Relaxed structures from a DFT study of the etch step *CoCl2 + *Cl → CoCl3(g) (the Co is an adatom, and takes Cl from the terrace) on Co(0001) with 7.1 Cl per nm² on its terrace

They can include metastable forms and reference structures, such as a clean host or a free molecule. Learned potentials proposed many of the starting structures, and made any amorphous part.

A slab (Cl8Co65, net moment 119.7 μB), relaxed in r2SCAN+rVV10 with the first 32 atoms held:
73
Lattice="9.8533 0 0 -4.9267 8.5332 0 0 0 22.5" pbc="T T F"
Co 0 1.422 6
Co 2.463 1.422 6
Co 4.927 1.422 6
Co 7.39 1.422 6
Co -1.232 3.555 6
Co 1.232 3.555 6
Co 3.695 3.555 6
Co 6.158 3.555 6
Co -2.463 5.689 6
Co 0 5.689 6
Co 2.463 5.689 6
Co 4.927 5.689 6
Co -3.695 7.822 6
Co -1.232 7.822 6
Co 1.232 7.822 6
Co 3.695 7.822 6
Co 1.232 0.711 8.001
Co 3.695 0.711 8.001
Co 6.158 0.711 8.001
Co 8.622 0.711 8.001
Co 0 2.844 8.001
Co 2.463 2.844 8.001
Co 4.927 2.844 8.001
Co 7.39 2.844 8.001
Co -1.232 4.978 8.001
Co 1.232 4.978 8.001
Co 3.695 4.978 8.001
Co 6.158 4.978 8.001
Co -2.463 7.111 8.001
Co 0 7.111 8.001
Co 2.463 7.111 8.001
Co 4.927 7.111 8.001
Co -0.005 1.423 10.011
Co 2.457 1.414 10.045
Co 4.939 1.413 10.042
Co 7.398 1.43 10.04
Co -1.239 3.594 10.038
Co 3.706 3.559 10.023
Co -1.253 7.818 10.049
Co 1.231 7.815 10.04
Co 1.254 3.565 10.057
Co 6.143 3.578 10.056
Co 0.003 5.646 10.1
Co 2.441 5.691 10.054
Co 4.951 5.706 10.069
Co -3.695 7.811 10.094
Co 3.71 7.811 10.093
Co -2.466 5.702 10.199
Co 0.003 2.851 11.914
Co 7.405 2.851 11.919
Co 3.695 4.98 11.908
Co -0.001 7.109 11.918
Co 3.725 0.743 11.975
Co 6.192 0.701 11.981
Co 8.615 0.722 12.002
Co 1.187 0.775 11.968
Co 2.497 2.822 11.98
Co 4.915 2.8 11.966
Co 2.459 7.125 12.005
Co 1.299 4.955 12.131
Co 4.93 7.112 12.147
Co 6.176 4.894 12.17
Co -1.228 5.007 12.244
Co -2.424 7.181 12.163
Cl 7.359 0.027 13.857
Cl 3.702 2.097 13.923
Cl 7.474 3.815 13.931
Cl 4.667 5.475 13.877
Cl -0.943 6.741 13.913
Cl -3.757 8.199 13.895
Co 1.115 2.755 14.007
Cl 1.57 4.928 14.391
Cl 0.085 2.104 15.757

A slab (Cl8Co65, net moment 120 μB), relaxed in r2SCAN+rVV10 with the first 32 atoms held:
73
Lattice="9.8533 0 0 -4.9267 8.5332 0 0 0 22.5" pbc="T T F"
Co 0 1.422 6
Co 2.463 1.422 6
Co 4.927 1.422 6
Co 7.39 1.422 6
Co -1.232 3.555 6
Co 1.232 3.555 6
Co 3.695 3.555 6
Co 6.158 3.555 6
Co -2.463 5.689 6
Co 0 5.689 6
Co 2.463 5.689 6
Co 4.927 5.689 6
Co -3.695 7.822 6
Co -1.232 7.822 6
Co 1.232 7.822 6
Co 3.695 7.822 6
Co 1.232 0.711 8.001
Co 3.695 0.711 8.001
Co 6.158 0.711 8.001
Co 8.622 0.711 8.001
Co 0 2.844 8.001
Co 2.463 2.844 8.001
Co 4.927 2.844 8.001
Co 7.39 2.844 8.001
Co -1.232 4.978 8.001
Co 1.232 4.978 8.001
Co 3.695 4.978 8.001
Co 6.158 4.978 8.001
Co -2.463 7.111 8.001
Co 0 7.111 8.001
Co 2.463 7.111 8.001
Co 4.927 7.111 8.001
Co 2.466 1.393 9.995
Co 4.916 1.41 10.037
Co -1.251 3.58 10.045
Co 1.207 3.598 10.008
Co 3.714 3.573 10.035
Co 6.173 3.56 10.009
Co 1.21 7.818 10.049
Co -0.011 1.419 10.06
Co 7.403 1.412 10.056
Co 2.469 5.647 10.087
Co -2.439 5.717 10.09
Co 4.91 5.688 10.058
Co -3.681 7.808 10.08
Co -1.238 7.814 10.136
Co 3.692 7.833 10.062
Co 0.004 5.704 10.189
Co 2.431 2.833 11.827
Co 0.017 2.847 11.908
Co 7.361 2.833 11.95
Co 4.929 2.85 11.934
Co 6.165 4.948 11.929
Co 2.475 7.084 11.914
Co 1.232 0.725 11.981
Co 6.149 0.739 11.961
Co 4.927 7.119 11.972
Co 3.686 0.832 12.057
Co -1.186 4.884 12.146
Co 3.763 4.948 12.139
Co 8.647 0.701 12.166
Co -2.447 7.115 12.201
Co 0.075 7.162 12.162
Co 1.253 4.975 12.251
Cl 7.126 1.591 13.875
Co 3.367 2.932 13.892
Cl 0.129 3.768 13.941
Cl -2.654 5.414 13.879
Cl 1.581 6.647 13.913
Cl -1.19 8.141 13.909
Cl -4.723 8.413 13.873
Cl 4.174 4.923 14.419
Cl 2.647 2.024 15.685

A slab (Cl8Co65, net moment 120.7 μB), relaxed in r2SCAN+rVV10 with the first 32 atoms held:
73
Lattice="9.8533 0 0 -4.9267 8.5332 0 0 0 22.5" pbc="T T F"
Co 0 1.422 6
Co 2.463 1.422 6
Co 4.927 1.422 6
Co 7.39 1.422 6
Co -1.232 3.555 6
Co 1.232 3.555 6
Co 3.695 3.555 6
Co 6.158 3.555 6
Co -2.463 5.689 6
Co 0 5.689 6
Co 2.463 5.689 6
Co 4.927 5.689 6
Co -3.695 7.822 6
Co -1.232 7.822 6
Co 1.232 7.822 6
Co 3.695 7.822 6
Co 1.232 0.711 8.001
Co 3.695 0.711 8.001
Co 6.158 0.711 8.001
Co 8.622 0.711 8.001
Co 0 2.844 8.001
Co 2.463 2.844 8.001
Co 4.927 2.844 8.001
Co 7.39 2.844 8.001
Co -1.232 4.978 8.001
Co 1.232 4.978 8.001
Co 3.695 4.978 8.001
Co 6.158 4.978 8.001
Co -2.463 7.111 8.001
Co 0 7.111 8.001
Co 2.463 7.111 8.001
Co 4.927 7.111 8.001
Co 2.47 1.41 10.014
Co 4.911 1.409 10.013
Co 1.209 3.563 9.988
Co 3.691 3.58 10.039
Co 6.173 3.563 9.986
Co 2.468 5.685 10.038
Co 4.913 5.684 10.038
Co -3.665 7.805 10.048
Co 1.194 7.805 10.05
Co -0.021 1.414 10.066
Co 7.402 1.415 10.065
Co -1.235 3.599 10.052
Co 3.691 7.846 10.059
Co -2.449 5.711 10.153
Co -0.022 5.711 10.154
Co -1.236 7.824 10.209
Co 1.233 0.751 11.933
Co 6.149 0.752 11.935
Co 0.013 2.828 11.933
Co 2.426 2.849 11.907
Co 4.959 2.849 11.904
Co 7.371 2.828 11.932
Co 1.259 4.936 11.944
Co 6.124 4.937 11.942
Co 2.472 7.118 11.918
Co 4.91 7.118 11.918
Co 3.692 0.835 12.075
Co 3.691 5.001 12.081
Co -1.236 4.92 12.277
Co -2.524 7.14 12.287
Co 0.052 7.14 12.289
Co 8.618 0.711 12.426
Cl -1.237 2.603 13.881
Co 3.7 3.156 13.856
Cl -2.87 5.418 13.95
Cl -4.485 8.326 13.874
Cl 2.012 8.326 13.875
Cl 0.396 5.419 13.951
Cl -1.238 8.172 13.959
Cl 3.691 5.346 14.336
Cl 3.729 2.247 15.777

A slab (Cl8Co65, net moment 120.7 μB), relaxed in r2SCAN+rVV10 with the first 32 atoms held:
73
Lattice="9.8533 0 0 -4.9267 8.5332 0 0 0 22.5" pbc="T T F"
Co 0 1.422 6
Co 2.463 1.422 6
Co 4.927 1.422 6
Co 7.39 1.422 6
Co -1.232 3.555 6
Co 1.232 3.555 6
Co 3.695 3.555 6
Co 6.158 3.555 6
Co -2.463 5.689 6
Co 0 5.689 6
Co 2.463 5.689 6
Co 4.927 5.689 6
Co -3.695 7.822 6
Co -1.232 7.822 6
Co 1.232 7.822 6
Co 3.695 7.822 6
Co 1.232 0.711 8.001
Co 3.695 0.711 8.001
Co 6.158 0.711 8.001
Co 8.622 0.711 8.001
Co 0 2.844 8.001
Co 2.463 2.844 8.001
Co 4.927 2.844 8.001
Co 7.39 2.844 8.001
Co -1.232 4.978 8.001
Co 1.232 4.978 8.001
Co 3.695 4.978 8.001
Co 6.158 4.978 8.001
Co -2.463 7.111 8.001
Co 0 7.111 8.001
Co 2.463 7.111 8.001
Co 4.927 7.111 8.001
Co 2.469 1.411 10.015
Co 4.91 1.409 10.012
Co -1.236 3.599 10.049
Co 1.209 3.564 9.99
Co 3.689 3.581 10.039
Co 6.172 3.566 9.986
Co 2.467 5.686 10.038
Co 4.912 5.686 10.038
Co -3.665 7.805 10.048
Co 1.192 7.805 10.049
Co -0.022 1.414 10.063
Co 7.401 1.415 10.063
Co 3.69 7.848 10.058
Co -2.449 5.712 10.156
Co -0.024 5.711 10.157
Co -1.237 7.824 10.213
Co 1.233 0.752 11.933
Co 6.148 0.753 11.935
Co 0.017 2.825 11.93
Co 4.959 2.85 11.9
Co 7.366 2.826 11.928
Co 2.427 2.85 11.911
Co 1.258 4.939 11.947
Co 6.122 4.939 11.946
Co 2.471 7.121 11.918
Co 4.909 7.121 11.917
Co 3.69 0.834 12.075
Co 3.69 5.004 12.08
Co -1.237 4.914 12.289
Co -2.525 7.139 12.293
Co 0.051 7.14 12.293
Co 8.617 0.714 12.425
Cl -1.238 2.618 13.874
Co 3.721 3.163 13.857
Cl -4.486 8.334 13.876
Cl 2.011 8.332 13.875
Cl -2.875 5.423 13.956
Cl 0.397 5.424 13.956
Cl -1.241 8.174 13.962
Cl 3.678 5.354 14.335
Cl 3.83 2.251 15.773

A slab (Cl5Co64, net moment 117.2 μB), relaxed in r2SCAN+rVV10 with the first 32 atoms held:
69
Lattice="9.8533 0 0 -4.9267 8.5332 0 0 0 22.5" pbc="T T F"
Co 0 1.422 6
Co 2.463 1.422 6
Co 4.927 1.422 6
Co 7.39 1.422 6
Co -1.232 3.555 6
Co 1.232 3.555 6
Co 3.695 3.555 6
Co 6.158 3.555 6
Co -2.463 5.689 6
Co 0 5.689 6
Co 2.463 5.689 6
Co 4.927 5.689 6
Co -3.695 7.822 6
Co -1.232 7.822 6
Co 1.232 7.822 6
Co 3.695 7.822 6
Co 1.232 0.711 8.001
Co 3.695 0.711 8.001
Co 6.158 0.711 8.001
Co 8.622 0.711 8.001
Co 0 2.844 8.001
Co 2.463 2.844 8.001
Co 4.927 2.844 8.001
Co 7.39 2.844 8.001
Co -1.232 4.978 8.001
Co 1.232 4.978 8.001
Co 3.695 4.978 8.001
Co 6.158 4.978 8.001
Co -2.463 7.111 8.001
Co 0 7.111 8.001
Co 2.463 7.111 8.001
Co 4.927 7.111 8.001
Co 2.447 1.406 10.037
Co 4.917 1.423 10.028
Co 1.205 3.558 10.037
Co 3.685 3.556 10.018
Co 6.162 3.55 10.022
Co 2.454 5.69 10.028
Co 4.918 5.705 10.022
Co -0.02 1.417 10.11
Co 7.41 1.423 10.091
Co -1.238 3.58 10.061
Co -2.452 5.703 10.066
Co 0.006 5.714 10.135
Co -3.684 7.816 10.063
Co -1.212 7.822 10.135
Co 1.206 7.813 10.064
Co 3.699 7.849 10.09
Co 6.136 0.756 11.935
Co 2.446 2.839 11.918
Co 4.917 2.857 11.929
Co 3.697 4.971 11.928
Co 6.153 4.98 11.927
Co 2.486 7.078 11.935
Co 1.202 0.717 12
Co 3.67 0.781 12.007
Co -0.013 2.824 12.001
Co 7.357 2.876 11.998
Co 1.276 4.928 12.008
Co -1.256 4.98 12.038
Co -2.477 7.097 12.037
Co 4.932 7.075 11.997
Co 0.039 7.138 12.331
Co 8.566 0.684 12.448
Cl -1.358 2.529 13.94
Cl 0.15 5.355 13.924
Cl -1.448 8.125 13.922
Cl -4.647 8.231 13.937
Cl 1.869 8.194 13.889

A slab (Cl8Co65, net moment 120 μB), relaxed in r2SCAN+rVV10 with the first 32 atoms held:
73
Lattice="9.8533 0 0 -4.9267 8.5332 0 0 0 22.5" pbc="T T F"
Co 0 1.422 6
Co 2.463 1.422 6
Co 4.927 1.422 6
Co 7.39 1.422 6
Co -1.232 3.555 6
Co 1.232 3.555 6
Co 3.695 3.555 6
Co 6.158 3.555 6
Co -2.463 5.689 6
Co 0 5.689 6
Co 2.463 5.689 6
Co 4.927 5.689 6
Co -3.695 7.822 6
Co -1.232 7.822 6
Co 1.232 7.822 6
Co 3.695 7.822 6
Co 1.232 0.711 8.001
Co 3.695 0.711 8.001
Co 6.158 0.711 8.001
Co 8.622 0.711 8.001
Co 0 2.844 8.001
Co 2.463 2.844 8.001
Co 4.927 2.844 8.001
Co 7.39 2.844 8.001
Co -1.232 4.978 8.001
Co 1.232 4.978 8.001
Co 3.695 4.978 8.001
Co 6.158 4.978 8.001
Co -2.463 7.111 8.001
Co 0 7.111 8.001
Co 2.463 7.111 8.001
Co 4.927 7.111 8.001
Co 2.479 1.41 10.042
Co 1.22 3.559 10.022
Co -0.02 5.699 10.018
Co 4.914 5.693 10.031
Co 1.236 7.819 10.038
Co -0.007 1.422 10.082
Co 4.901 1.44 10.071
Co 7.406 1.419 10.054
Co 6.139 3.539 10.069
Co -1.224 3.567 10.062
Co 3.712 3.564 10.074
Co -2.476 5.702 10.056
Co 2.473 5.706 10.08
Co -3.696 7.808 10.059
Co -1.248 7.833 10.118
Co 3.675 7.843 10.06
Co 1.254 0.731 11.936
Co 6.151 0.708 11.904
Co 2.442 2.844 11.911
Co 7.4 2.843 11.949
Co 0.015 7.097 11.942
Co 4.885 7.104 11.916
Co -1.25 4.995 11.965
Co 1.2 4.992 11.962
Co 3.704 4.95 12
Co 6.136 4.975 11.963
Co 0.024 2.859 12.069
Co 2.413 7.093 12.139
Co 3.696 0.698 12.189
Co 8.634 0.752 12.155
Co 4.95 2.878 12.223
Co -2.49 7.159 12.169
Cl 2.194 0.219 13.922
Cl 5.296 1.212 13.916
Cl -1.313 2.362 13.869
Cl -2.496 5.49 13.86
Cl 3.897 7.656 13.885
Co 1.851 3.925 14.002
Cl 0.944 6.226 13.985
Cl 4.138 4.245 14.139
Cl 1.284 3.07 15.86

A slab (Cl8Co65, net moment 119.8 μB), relaxed in r2SCAN+rVV10 with the first 32 atoms held:
73
Lattice="9.8533 0 0 -4.9267 8.5332 0 0 0 22.5" pbc="T T F"
Co 0 1.422 6
Co 2.463 1.422 6
Co 4.927 1.422 6
Co 7.39 1.422 6
Co -1.232 3.555 6
Co 1.232 3.555 6
Co 3.695 3.555 6
Co 6.158 3.555 6
Co -2.463 5.689 6
Co 0 5.689 6
Co 2.463 5.689 6
Co 4.927 5.689 6
Co -3.695 7.822 6
Co -1.232 7.822 6
Co 1.232 7.822 6
Co 3.695 7.822 6
Co 1.232 0.711 8.001
Co 3.695 0.711 8.001
Co 6.158 0.711 8.001
Co 8.622 0.711 8.001
Co 0 2.844 8.001
Co 2.463 2.844 8.001
Co 4.927 2.844 8.001
Co 7.39 2.844 8.001
Co -1.232 4.978 8.001
Co 1.232 4.978 8.001
Co 3.695 4.978 8.001
Co 6.158 4.978 8.001
Co -2.463 7.111 8.001
Co 0 7.111 8.001
Co 2.463 7.111 8.001
Co 4.927 7.111 8.001
Co -1.242 3.554 10.044
Co -0.006 5.675 10.021
Co 2.44 5.725 10.038
Co 4.935 5.681 10.013
Co -3.69 7.816 10.05
Co -0.022 1.411 10.057
Co 2.465 1.441 10.05
Co 4.94 1.405 10.079
Co 7.371 1.395 10.146
Co 3.698 3.531 10.057
Co 1.24 3.552 10.07
Co 6.162 3.57 10.055
Co -2.478 5.704 10.075
Co -1.25 7.818 10.067
Co 1.237 7.832 10.09
Co 3.678 7.836 10.074
Co 1.242 0.73 11.93
Co -1.23 5.003 11.944
Co 3.705 5 11.887
Co -0.017 7.075 11.925
Co 4.927 7.09 11.915
Co 3.651 0.733 11.988
Co 7.397 2.835 11.996
Co -0.02 2.856 11.967
Co 4.964 2.862 12.007
Co 1.245 4.984 11.992
Co 2.466 2.902 12.097
Co 6.11 4.976 12.071
Co 2.468 7.086 12.148
Co 6.095 0.728 12.199
Co 8.661 0.752 12.162
Co -2.47 7.172 12.164
Cl 2.357 0.331 13.882
Cl -1.169 2.378 13.891
Cl -2.365 5.535 13.857
Cl 0.902 7.457 13.911
Cl 4.038 7.658 13.878
Co 4.297 4.138 14.025
Cl 1.936 3.979 14.075
Cl 5.274 2.028 14.165
Cl 4.751 5.052 15.9

A slab (Cl8Co65, net moment 120.3 μB), relaxed in r2SCAN+rVV10 with the first 32 atoms held:
73
Lattice="9.8533 0 0 -4.9267 8.5332 0 0 0 22.5" pbc="T T F"
Co 0 1.422 6
Co 2.463 1.422 6
Co 4.927 1.422 6
Co 7.39 1.422 6
Co -1.232 3.555 6
Co 1.232 3.555 6
Co 3.695 3.555 6
Co 6.158 3.555 6
Co -2.463 5.689 6
Co 0 5.689 6
Co 2.463 5.689 6
Co 4.927 5.689 6
Co -3.695 7.822 6
Co -1.232 7.822 6
Co 1.232 7.822 6
Co 3.695 7.822 6
Co 1.232 0.711 8.001
Co 3.695 0.711 8.001
Co 6.158 0.711 8.001
Co 8.622 0.711 8.001
Co 0 2.844 8.001
Co 2.463 2.844 8.001
Co 4.927 2.844 8.001
Co 7.39 2.844 8.001
Co -1.232 4.978 8.001
Co 1.232 4.978 8.001
Co 3.695 4.978 8.001
Co 6.158 4.978 8.001
Co -2.463 7.111 8.001
Co 0 7.111 8.001
Co 2.463 7.111 8.001
Co 4.927 7.111 8.001
Co 1.24 3.549 10.019
Co 3.679 3.55 10.019
Co -0.026 5.695 10.026
Co 2.46 5.699 10.023
Co 4.945 5.695 10.026
Co -0.006 1.403 10.061
Co 2.46 1.408 10.128
Co 4.925 1.404 10.062
Co 7.387 1.42 10.096
Co -1.221 3.569 10.053
Co 6.141 3.568 10.053
Co -2.466 5.676 10.092
Co -3.707 7.844 10.057
Co -1.227 7.846 10.057
Co 1.221 7.839 10.082
Co 3.699 7.84 10.083
Co 0.034 2.831 11.92
Co 4.886 2.831 11.92
Co 7.387 2.865 11.933
Co 1.212 4.966 11.939
Co 3.709 4.966 11.94
Co -2.466 7.1 11.925
Co 2.46 2.894 11.996
Co -0.003 7.073 11.958
Co 2.46 7.108 11.968
Co 4.923 7.074 11.958
Co 1.268 0.679 12.175
Co 3.651 0.68 12.176
Co 6.174 0.709 12.161
Co 8.599 0.709 12.161
Co -1.242 4.948 12.152
Co 6.163 4.948 12.151
Cl 0.073 1.752 13.891
Cl 4.849 1.752 13.891
Cl 7.387 4.024 13.914
Co 2.46 4.675 13.931
Cl -2.466 8.066 13.942
Cl 2.46 8.297 13.931
Cl 0.284 5.807 13.987
Cl 4.638 5.807 13.985
Cl 2.463 3.503 15.71
